Relaxed structures from a DFT study of a Si dangling bond (backed by three O) near the interface of SiO2 on Si(001) (model 2)

They can include metastable forms and reference structures, such as a clean host or a free molecule. Learned potentials proposed many of the starting structures, and made any amorphous part.

A reaction's end (ClH6O84Si167, net moment 1 μB), relaxed in r2SCAN:
258
Lattice="12.1738 0 0 0 12.1738 0 0.0833 -0.0539 29.9199" pbc="T T T"
H 12.122 8.185 0.078
Si 9.053 6.94 0.203
Si 7.028 10.747 0.591
Si 4.102 5.238 0.669
O 7.842 7.929 0.667
Si 0.934 0.425 0.844
O 8.594 5.568 0.932
H 3.518 1.229 1.14
Si 10.055 3.008 1.136
O 3.862 6.793 1.05
Si 11.149 7.751 1.094
O 2.038 11.425 1.144
Si 4.904 1.759 1.23
Si 0.017 4.085 1.244
Si 10.907 11.655 1.276
O 2.982 9.099 1.879
Si 7.315 8.83 1.955
Si 6.139 0.061 2.237
Si 8.723 4.598 2.246
Si 1.129 2.335 2.33
Si 4.733 3.759 2.377
Si 3.535 7.647 2.405
Si 9.914 1.147 2.513
Si 12.046 6.068 2.466
Si 10.983 9.655 2.466
Si 2.507 10.562 2.451
Si 6.729 4.275 3.542
Si 5.577 7.996 3.505
Si 9.027 9.185 3.627
Si 4.34 11.497 3.621
Si 7.919 0.665 3.655
Si 2.956 3.01 3.692
Si 1.79 6.677 3.699
Si 10.266 5.464 3.826
Si 0.628 10.22 3.824
Si 11.639 1.812 3.899
Si 6.116 6.127 4.897
Si 3.669 1.164 4.981
Si 7.298 2.484 4.999
Si 9.631 7.352 5.048
Si 4.928 9.711 5.013
Si 8.48 10.99 5.02
Si 2.382 4.844 5.053
Si 0.042 12.099 5.133
Si 10.958 3.661 5.165
Si 1.214 8.429 5.163
Si 4.279 5.483 6.31
Si 1.885 0.563 6.418
Si 5.477 1.832 6.353
Si 9.098 3.041 6.431
Si 7.843 6.706 6.399
Si 11.493 7.888 6.428
Si 3.092 9.093 6.398
Si 6.692 10.359 6.401
Si 10.325 11.538 6.4
Si 0.606 4.275 6.485
Si 6.087 0.012 7.733
Si 4.868 3.662 7.715
Si 3.667 7.275 7.743
Si 9.729 1.194 7.753
Si 1.235 2.399 7.764
Si 8.482 4.88 7.764
Si 12.128 6.092 7.813
Si 7.267 8.531 7.761
Si 10.925 9.727 7.773
Si 2.475 10.919 7.768
Si 7.914 0.584 9.1
Si 11.569 1.783 9.11
Si 3.051 3.035 9.105
Si 6.67 4.257 9.124
Si 10.301 5.468 9.146
Si 1.817 6.718 9.112
Si 5.454 7.923 9.123
Si 9.095 9.119 9.114
Si 0.608 10.337 9.098
Si 4.284 11.57 9.112
Si 7.282 2.391 10.448
Si 2.422 4.872 10.439
Si 3.654 1.2 10.478
Si 10.923 3.607 10.451
Si 6.077 6.111 10.473
Si 9.711 7.321 10.482
Si 1.211 8.543 10.488
Si 4.865 9.76 10.484
Si 8.516 10.944 10.476
Si 12.177 12.134 10.492
Si 5.477 1.792 11.838
Si 9.102 2.963 11.804
Si 0.578 4.26 11.77
Si 4.241 5.491 11.799
Si 7.894 6.738 11.844
Si 11.532 7.953 11.835
Si 3.029 9.19 11.842
Si 6.692 10.375 11.834
Si 1.839 0.559 11.851
Si 10.349 11.497 11.855
Si 1.221 2.438 13.098
Si 4.898 3.661 13.13
Si 8.478 4.83 13.078
Si 12.114 6.09 13.108
Si 3.635 7.338 13.124
Si 9.694 1.127 13.188
Si 7.338 8.608 13.216
Si 6.026 12.139 13.246
Si 10.969 9.724 13.316
Si 2.402 10.937 13.323
Si 11.586 1.759 14.42
Si 3.062 3.054 14.421
Si 10.263 5.449 14.422
Si 1.753 6.773 14.405
Si 6.713 4.275 14.509
Si 5.479 7.949 14.461
Si 7.859 0.541 14.59
Si 9.131 9.173 14.707
Si 4.239 11.515 14.7
Si 0.584 10.336 14.768
Si 2.566 4.989 15.629
Si 11.004 3.608 15.678
Si 7.405 2.475 15.849
Si 6.321 6.215 15.79
Si 3.64 1.316 15.875
Si 9.379 7.106 15.86
Si 12.142 0.126 15.999
Si 4.769 9.553 16.029
Si 1.072 8.354 16.052
Si 8.439 10.994 16.146
O 7.84 6.654 16.405
Si 0.66 4.419 16.855
Si 4.199 6.061 17.001
Si 5.515 2.031 17.122
Si 9.387 2.759 17.138
Si 11.404 7.179 17.207
Si 1.821 0.881 17.306
Si 3.163 8.233 17.29
Si 9.883 0.394 17.376
Si 6.632 9.935 17.423
O 12.168 5.773 17.503
O 5.324 3.389 17.997
O 5.798 0.861 18.201
H 2.28 11.928 18.164
Si 1.497 2.97 18.45
O 9.3 3.639 18.555
Si 4.27 4.429 18.653
O 11.068 7.573 18.746
O 10.64 10.094 18.775
O 3.022 8.556 18.904
Si 5.942 11.581 18.87
O 2.913 3.601 18.989
Si 10.91 11.624 19.229
Si 7.126 8.579 19.394
Si 8.515 0.47 19.533
O 6.362 7.129 19.529
O 8.737 8.431 19.641
Si 10.321 8.72 19.566
O 0.5 2.943 19.726
O 4.619 11.32 19.748
O 7.266 11.667 19.83
O 0.219 11.813 19.845
O 4.895 4.961 20.044
O 8.089 1.94 20.053
Si 8.999 3.275 20.12
O 9.814 12.051 20.392
Si 2.961 8.339 20.514
H 6.583 9.357 20.527
Si 5.423 6.367 20.638
O 10.361 2.888 20.893
O 2.525 0.125 21.018
O 8.233 4.425 20.957
O 4.122 7.29 20.974
O 1.464 7.898 20.955
O 11.058 8.852 20.992
Si 3.766 11.244 21.108
Si 11.948 2.823 21.152
Si 0.926 0.048 21.262
O 3.211 9.743 21.256
Si 12.223 8.007 21.748
O 0.273 1.424 21.793
O 6.32 5.942 21.927
O 11.641 6.508 21.854
H 9.078 12.014 22.005
O 0.147 3.986 22.184
Si 7.341 4.725 22.295
O 0.668 11.094 22.357
O 4.71 11.543 22.372
Cl 8.062 0.25 22.699
O 6.6 3.351 22.741
Si 11.981 5.365 22.933
O 0.181 8.724 23.202
O 8.242 5.169 23.571
Si 0.074 10.291 23.612
O 1.105 5.85 23.742
O 5.001 1.529 23.765
O 10.725 10.805 23.84
Si 4.689 -0.042 23.873
O 10.793 5.271 24
Si 6.105 2.638 24.114
O 3.215 11.882 24.492
Si 9.416 4.748 24.612
O 9.563 3.137 24.739
O 5.796 11.449 24.817
O 0.985 10.558 24.93
O 7.288 1.936 24.978
O 5.411 3.764 25.022
O 3.181 5.247 25.023
O 5.555 6.367 24.974
O 6.254 8.889 25.007
O 8.267 10.489 24.964
Si 9.748 11.088 25.109
Si 1.6 5.423 25.206
O 9.618 0.514 25.37
Si 8.823 1.922 25.506
Si 4.689 5.104 25.496
Si 6.759 10.349 25.478
O 0.923 3.987 25.605
Si 2.417 10.987 25.565
Si 6.014 7.591 25.918
O 3.293 9.689 25.971
O 9.187 5.43 26.066
O 1.244 6.618 26.244
O 10.434 10.189 26.26
O 2.897 2.509 26.493
O 7.371 7.227 26.715
O 0.449 1.55 26.837
Si 1.356 2.919 26.754
O 2.187 11.788 26.949
O 4.853 7.882 27.006
O 8.809 2.289 27.079
O 4.696 5.128 27.114
O 6.691 10.447 27.11
H 3.593 2.586 27.155
Si 8.262 6.001 27.267
Si 3.727 8.971 27.367
Si 1.089 7.412 27.648
O 12.037 8.499 27.575
Si 11.172 9.881 27.64
Si 0.921 0.25 27.721
O 7.279 4.796 27.746
O 2.432 8.252 28.008
O 12.057 11.207 27.954
O 5.421 2.886 28.073
O 1.143 3.69 28.143
Si 5.747 4.482 28.141
O 5.509 0.263 28.302
O 4.404 10.029 28.405
Si 5.824 10.835 28.445
O 9.272 0.159 28.517
O 9.132 6.569 28.518
Si 8.878 1.732 28.573
O 0.9 6.255 28.782
O 10.007 9.797 28.791
Si 5.859 1.66 29.054
O 1.282 0.801 29.206
O 7.45 1.825 29.321
Si 1.301 4.759 29.32
O 9.88 2.643 29.451
O 5.477 5.1 29.603
Si 9.386 11.103 29.607
O 2.871 4.695 29.775

A reaction's end (ClH6O84Si167, net moment 1 μB), relaxed in r2SCAN:
258
Lattice="12.1738 0 0 0 12.1738 0 0.0833 -0.0539 29.9199" pbc="T T T"
H 12.111 8.174 0.053
Si 9.067 6.942 0.219
O 7.855 7.943 0.65
Si 7.034 10.753 0.601
Si 4.104 5.246 0.669
Si 0.926 0.415 0.831
O 8.586 5.567 0.922
O 3.858 6.802 1.039
H 3.512 1.239 1.094
Si 10.079 3.024 1.15
Si 11.162 7.752 1.1
O 2.041 11.425 1.123
Si 4.896 1.765 1.224
Si 0.036 4.106 1.243
Si 10.911 11.659 1.294
O 2.994 9.107 1.856
Si 7.325 8.824 1.959
Si 6.135 0.07 2.238
Si 8.734 4.604 2.249
Si 1.145 2.337 2.307
Si 4.736 3.765 2.373
Si 3.543 7.658 2.401
Si 2.513 10.566 2.441
Si 9.924 1.162 2.518
Si 12.065 6.078 2.475
Si 10.993 9.655 2.469
Si 6.74 4.274 3.535
Si 5.587 7.998 3.499
Si 9.036 9.184 3.625
Si 4.341 11.5 3.619
Si 7.928 0.666 3.651
Si 2.966 3.004 3.689
Si 1.81 6.685 3.704
Si 10.276 5.471 3.824
Si 0.643 10.223 3.823
Si 11.661 1.819 3.894
Si 6.127 6.127 4.887
Si 3.682 1.166 4.981
Si 7.309 2.486 4.992
Si 2.398 4.844 5.048
Si 4.943 9.713 5.006
Si 8.495 10.992 5.016
Si 9.651 7.354 5.051
Si 0.06 12.104 5.133
Si 10.973 3.668 5.161
Si 1.229 8.436 5.167
Si 4.296 5.483 6.304
Si 1.901 0.564 6.42
Si 5.492 1.832 6.352
Si 9.115 3.036 6.424
Si 7.859 6.701 6.392
Si 11.512 7.889 6.436
Si 3.111 9.098 6.396
Si 6.708 10.358 6.397
Si 10.342 11.538 6.4
Si 0.622 4.276 6.483
Si 6.106 0.01 7.732
Si 4.885 3.663 7.712
Si 3.686 7.274 7.737
Si 9.745 1.195 7.752
Si 1.255 2.4 7.763
Si 8.504 4.876 7.756
Si 12.152 6.093 7.814
Si 7.285 8.529 7.755
Si 10.947 9.729 7.775
Si 2.492 10.92 7.769
Si 7.931 0.579 9.101
Si 11.588 1.78 9.107
Si 3.073 3.037 9.105
Si 6.692 4.25 9.117
Si 10.323 5.463 9.141
Si 1.844 6.72 9.111
Si 5.473 7.918 9.119
Si 9.114 9.116 9.11
Si 0.629 10.335 9.102
Si 4.304 11.569 9.11
Si 7.298 2.387 10.449
Si 10.946 3.604 10.449
Si 2.452 4.876 10.438
Si 3.677 1.201 10.474
Si 6.103 6.102 10.462
Si 9.733 7.316 10.478
Si 1.234 8.54 10.492
Si 4.885 9.755 10.477
Si 8.535 10.94 10.475
Si 12.2 12.133 10.496
Si 1.869 0.557 11.849
Si 5.495 1.789 11.846
Si 9.123 2.962 11.798
Si 0.607 4.261 11.761
Si 4.278 5.481 11.799
Si 7.916 6.73 11.838
Si 11.554 7.942 11.834
Si 3.055 9.183 11.843
Si 6.709 10.363 11.831
Si 10.369 11.497 11.851
Si 1.265 2.446 13.087
Si 8.506 4.825 13.077
Si 12.132 6.078 13.108
Si 3.686 7.331 13.12
Si 9.716 1.13 13.182
Si 4.92 3.658 13.151
Si 7.358 8.596 13.21
Si 6.043 12.124 13.245
Si 10.987 9.715 13.303
Si 2.439 10.936 13.321
Si 11.619 1.791 14.386
Si 10.279 5.441 14.437
Si 1.803 6.745 14.371
Si 3.089 3.041 14.451
Si 6.747 4.268 14.516
Si 5.515 7.939 14.485
Si 7.877 0.522 14.58
Si 9.153 9.15 14.69
Si 0.613 10.328 14.739
Si 4.271 11.494 14.722
Si 10.993 3.595 15.703
Si 2.562 4.975 15.653
Si 7.408 2.446 15.842
Si 6.356 6.198 15.806
Si 12.183 0.144 15.948
Si 3.667 1.289 15.905
Si 9.408 7.102 15.871
Si 1.148 8.343 15.983
Si 4.838 9.546 16.074
Si 8.501 10.979 16.121
O 7.87 6.651 16.437
Si 0.632 4.451 16.88
Si 4.225 6.022 17.014
Si 5.545 1.993 17.148
Si 9.387 2.641 17.127
Si 11.483 7.242 17.139
Si 10.132 0.3 17.155
Si 1.816 0.893 17.303
Si 3.204 8.205 17.283
Si 6.738 9.91 17.47
O 12.146 5.806 17.555
O 5.302 3.31 18.078
O 5.933 0.815 18.197
H 2.2 11.94 18.194
Si 1.458 2.977 18.45
O 9.232 3.485 18.573
O 11.321 7.908 18.614
Si 4.25 4.386 18.676
O 2.992 8.512 18.901
Si 5.98 11.552 18.901
O 2.869 3.594 19.024
O 10.043 10.137 19.035
Si 10.612 11.634 19.245
Si 7.232 8.405 19.345
O 6.253 7.098 19.51
O 8.799 7.919 19.492
Si 10.252 8.632 19.548
O 4.553 11.308 19.638
O 0.434 2.911 19.717
O 12.145 11.664 19.814
Si 8.934 3.265 20.146
O 4.855 4.91 20.089
O 7.122 11.66 20.077
O 7.916 1.998 20.238
O 9.716 0.07 20.474
Si 2.926 8.307 20.503
H 6.94 9.222 20.55
Si 5.361 6.334 20.646
Si 8.189 0.49 20.674
O 2.369 0.028 20.844
O 10.29 2.881 20.937
O 8.222 4.479 20.951
O 4.058 7.244 21.003
O 1.425 7.904 20.966
O 10.96 8.724 20.997
Si 3.673 11.236 20.98
Si 11.887 2.757 21.138
O 3.224 9.714 21.237
Si 0.778 12.113 21.154
O 0.167 1.319 21.728
Si 12.17 7.929 21.725
O 11.653 6.403 21.814
O 6.285 5.953 21.939
O 0.132 3.874 22.215
O 4.588 11.669 22.243
Si 7.341 4.767 22.296
O 0.624 11.007 22.305
Cl 7.93 0.429 22.703
O 6.642 3.376 22.789
Si 11.994 5.283 22.915
O 0.09 8.647 23.195
O 8.257 5.232 23.559
Si 0.076 10.217 23.576
O 1.124 5.797 23.698
Si 4.602 0.004 23.764
O 4.984 1.556 23.756
H 8.02 10.971 23.79
O 10.745 10.797 23.889
O 10.817 5.235 24.004
Si 6.089 2.657 24.135
O 3.164 11.911 24.441
Si 9.414 4.772 24.602
O 5.739 11.394 24.633
O 9.497 3.149 24.722
O 8.194 10.592 24.699
O 0.997 10.481 24.884
O 7.239 1.929 25.041
O 5.37 3.764 25.034
O 3.187 5.313 25.047
O 5.594 6.352 24.971
O 6.315 8.858 24.984
Si 9.796 11.124 25.134
Si 1.596 5.441 25.188
O 9.544 0.518 25.35
Si 6.623 10.353 25.438
Si 8.781 1.964 25.542
Si 4.688 5.12 25.513
Si 2.408 10.98 25.519
O 0.95 4.001 25.604
Si 6.042 7.565 25.924
O 3.364 9.731 25.903
O 9.197 5.448 26.06
O 1.196 6.661 26.18
O 10.164 10.116 26.303
O 2.909 2.503 26.525
O 7.396 7.243 26.728
O 0.454 1.566 26.79
Si 1.368 2.933 26.76
O 2.145 11.756 26.905
O 4.862 7.907 26.967
O 6.722 10.533 27.023
O 8.845 2.3 27.102
O 4.716 5.16 27.125
H 3.606 2.636 27.179
Si 8.287 6.006 27.283
Si 3.736 9.003 27.317
O 11.994 8.52 27.517
Si 1.067 7.439 27.598
Si 11.092 9.87 27.629
Si 0.879 0.245 27.664
O 7.291 4.805 27.735
O 11.95 11.238 27.751
O 2.407 8.315 27.913
O 5.43 2.907 28.066
O 1.128 3.696 28.144
Si 5.762 4.5 28.156
O 5.554 0.293 28.263
O 4.444 10.06 28.332
Si 5.86 10.871 28.437
O 9.252 0.157 28.524
O 9.16 6.574 28.521
Si 8.894 1.739 28.606
O 0.925 6.278 28.725
O 10 9.802 28.828
Si 5.868 1.684 29.059
O 1.226 0.734 29.161
O 7.458 1.868 29.323
Si 1.309 4.784 29.311
O 9.915 2.638 29.456
O 5.494 5.12 29.61
Si 9.379 11.12 29.648
O 2.89 4.721 29.727

A reaction's end (ClH6O84Si167, net moment 1 μB), relaxed in r2SCAN under constraints:
258
Lattice="12.1738 0 0 0 12.1738 0 0.0833 -0.0539 29.9199" pbc="T T T"
H 12.124 8.178 0.069
Si 9.066 6.947 0.218
Si 7.024 10.748 0.596
Si 4.109 5.24 0.677
O 7.853 7.935 0.669
Si 0.942 0.418 0.843
O 8.6 5.567 0.925
O 3.865 6.795 1.049
H 3.52 1.236 1.136
Si 10.064 3.007 1.127
Si 11.164 7.751 1.102
O 2.048 11.422 1.142
Si 4.904 1.764 1.243
Si 0.025 4.085 1.247
Si 10.914 11.652 1.277
O 2.994 9.101 1.875
Si 7.322 8.831 1.963
Si 6.143 0.064 2.243
Si 8.735 4.597 2.243
Si 1.141 2.332 2.324
Si 4.74 3.765 2.386
Si 3.545 7.65 2.408
Si 9.923 1.15 2.507
Si 12.061 6.067 2.471
Si 10.996 9.655 2.47
Si 2.517 10.561 2.455
Si 6.743 4.277 3.542
Si 5.588 7.997 3.507
Si 9.038 9.188 3.629
Si 4.348 11.498 3.625
Si 7.931 0.665 3.654
Si 2.964 3.008 3.697
Si 1.804 6.678 3.704
Si 10.276 5.464 3.825
Si 0.641 10.222 3.828
Si 11.651 1.812 3.895
Si 6.131 6.129 4.896
Si 3.681 1.165 4.985
Si 7.311 2.485 4.997
Si 9.647 7.352 5.048
Si 4.943 9.713 5.015
Si 8.496 10.993 5.022
Si 2.396 4.844 5.056
Si 0.055 12.102 5.137
Si 10.972 3.662 5.163
Si 1.228 8.431 5.168
Si 4.295 5.485 6.308
Si 1.898 0.564 6.422
Si 5.491 1.833 6.352
Si 9.114 3.038 6.429
Si 7.86 6.705 6.399
Si 11.508 7.89 6.433
Si 3.109 9.098 6.399
Si 6.708 10.361 6.402
Si 10.339 11.54 6.405
Si 0.619 4.276 6.486
Si 6.104 0.014 7.734
Si 4.884 3.665 7.713
Si 3.687 7.277 7.739
Si 9.742 1.197 7.758
Si 1.252 2.401 7.765
Si 8.503 4.879 7.76
Si 12.148 6.094 7.814
Si 7.286 8.533 7.761
Si 10.943 9.729 7.777
Si 2.49 10.922 7.77
Si 7.927 0.586 9.107
Si 11.585 1.786 9.111
Si 3.071 3.04 9.105
Si 6.691 4.254 9.12
Si 10.32 5.469 9.144
Si 1.841 6.722 9.11
Si 5.473 7.923 9.122
Si 9.113 9.122 9.117
Si 0.625 10.338 9.103
Si 4.301 11.574 9.112
Si 2.45 4.879 10.436
Si 3.676 1.207 10.476
Si 7.294 2.394 10.454
Si 10.942 3.611 10.45
Si 6.103 6.107 10.463
Si 9.73 7.321 10.482
Si 1.23 8.543 10.491
Si 4.883 9.761 10.476
Si 8.532 10.949 10.48
Si 12.196 12.138 10.496
Si 1.865 0.568 11.847
Si 9.12 2.971 11.8
Si 0.602 4.272 11.758
Si 4.278 5.484 11.796
Si 7.914 6.734 11.839
Si 11.55 7.95 11.837
Si 3.053 9.189 11.836
Si 6.705 10.372 11.834
Si 5.49 1.797 11.851
Si 10.366 11.51 11.852
Si 1.26 2.46 13.082
Si 8.504 4.831 13.081
Si 12.125 6.084 13.112
Si 3.684 7.333 13.11
Si 9.715 1.143 13.187
Si 4.918 3.67 13.158
Si 7.353 8.602 13.207
Si 6.043 12.134 13.249
Si 10.985 9.727 13.301
Si 2.438 10.945 13.309
Si 11.618 1.815 14.39
Si 3.074 3.065 14.448
Si 10.273 5.448 14.444
Si 1.804 6.751 14.363
Si 6.745 4.28 14.522
Si 5.51 7.934 14.474
Si 7.88 0.536 14.586
Si 9.15 9.152 14.685
Si 0.619 10.341 14.728
Si 4.262 11.506 14.716
Si 10.985 3.609 15.722
Si 2.544 4.99 15.665
Si 7.407 2.456 15.849
Si 6.349 6.208 15.811
Si 12.2 0.159 15.93
Si 3.647 1.306 15.889
Si 9.403 7.113 15.87
Si 1.157 8.357 15.965
Si 4.822 9.546 16.048
Si 8.493 10.979 16.113
O 7.863 6.668 16.443
Si 0.608 4.496 16.904
Si 4.219 6.035 17.011
Si 10.14 0.29 17.126
Si 5.518 2.017 17.121
Si 9.381 2.645 17.139
Si 11.48 7.289 17.111
Si 1.81 0.932 17.307
Si 3.202 8.217 17.277
Si 6.72 9.894 17.443
O 12.125 5.857 17.579
O 5.284 3.318 18.073
O 5.884 0.823 18.17
H 2.201 11.989 18.211
Si 1.446 3.02 18.466
O 11.325 8.057 18.539
O 9.236 3.504 18.591
Si 4.247 4.407 18.679
Si 5.933 11.547 18.839
O 3.009 8.543 18.895
O 2.861 3.628 19.038
O 9.973 10.196 19.18
Si 10.674 11.649 19.211
Si 7.245 8.416 19.333
O 8.809 7.916 19.441
O 6.258 7.129 19.543
Si 10.248 8.656 19.549
O 0.43 2.938 19.741
O 4.585 11.322 19.698
O 12.182 11.654 19.821
O 7.182 11.699 19.941
O 4.88 4.92 20.083
Si 8.958 3.37 20.173
Si 8.239 0.6 20.34
O 7.876 2.122 20.306
O 9.772 0.258 20.375
Si 2.926 8.32 20.495
H 7.007 9.262 20.539
Si 5.359 6.346 20.661
O 2.389 0.031 20.899
O 1.421 7.919 20.934
O 10.293 2.95 20.97
O 8.236 4.571 20.971
O 4.044 7.243 20.995
O 10.951 8.665 20.996
Si 3.693 11.236 21.04
Si 11.894 2.772 21.167
O 3.235 9.713 21.248
Si 0.792 12.107 21.183
O 0.148 1.314 21.719
Si 12.184 7.912 21.729
O 11.708 6.372 21.808
O 6.265 5.968 21.967
O 0.151 3.853 22.27
Si 7.326 4.786 22.321
O 0.605 10.998 22.316
O 4.623 11.635 22.3
H 7.698 10.976 22.423
O 6.634 3.364 22.737
Cl 7.858 0.041 22.752
Si 12.009 5.278 22.945
O 0.107 8.635 23.188
O 8.228 5.205 23.602
Si 12.208 10.207 23.589
O 1.129 5.789 23.741
Si 4.626 -0.022 23.835
O 4.993 1.544 23.767
O 10.689 10.736 23.846
O 10.796 5.268 23.993
Si 6.114 2.644 24.107
O 3.163 11.885 24.459
Si 9.42 4.77 24.625
O 9.553 3.154 24.744
O 5.743 11.403 24.728
O 7.324 1.888 24.894
O 0.97 10.489 24.886
O 8.224 10.546 24.928
O 5.461 3.765 25.04
O 3.2 5.207 25.038
O 5.559 6.365 24.974
O 6.275 8.878 25.001
Si 9.739 11.071 25.122
Si 1.618 5.394 25.217
O 9.627 0.516 25.294
Si 8.835 1.922 25.503
Si 4.709 5.098 25.512
Si 6.716 10.356 25.472
Si 2.387 10.959 25.532
O 0.935 3.964 25.619
Si 6.019 7.586 25.924
O 3.302 9.687 25.936
O 9.205 5.446 26.081
O 1.254 6.608 26.228
O 10.372 10.171 26.285
O 2.901 2.474 26.524
O 7.374 7.225 26.721
O 0.441 1.537 26.837
Si 1.36 2.898 26.776
O 2.15 11.755 26.912
O 4.852 7.895 26.997
O 8.787 2.252 27.071
O 4.724 5.135 27.125
O 6.657 10.483 27.088
H 3.593 2.585 27.186
Si 8.276 6.009 27.287
Si 3.719 8.981 27.348
Si 1.085 7.402 27.635
O 12.021 8.482 27.551
Si 0.907 0.229 27.714
Si 11.152 9.859 27.653
O 7.3 4.795 27.755
O 12.035 11.191 27.93
O 2.418 8.265 27.976
O 5.438 2.892 28.079
O 1.146 3.675 28.157
Si 5.768 4.485 28.161
O 5.493 0.276 28.302
O 4.386 10.043 28.384
O 9.273 0.14 28.509
O 9.147 6.585 28.525
Si 5.807 10.849 28.454
Si 8.878 1.711 28.58
O 0.909 6.246 28.765
O 10 9.778 28.808
Si 5.857 1.663 29.071
O 1.288 0.769 29.192
O 7.452 1.811 29.323
Si 1.312 4.756 29.328
O 9.885 2.633 29.434
O 5.493 5.108 29.615
Si 9.383 11.095 29.623
O 2.889 4.701 29.758
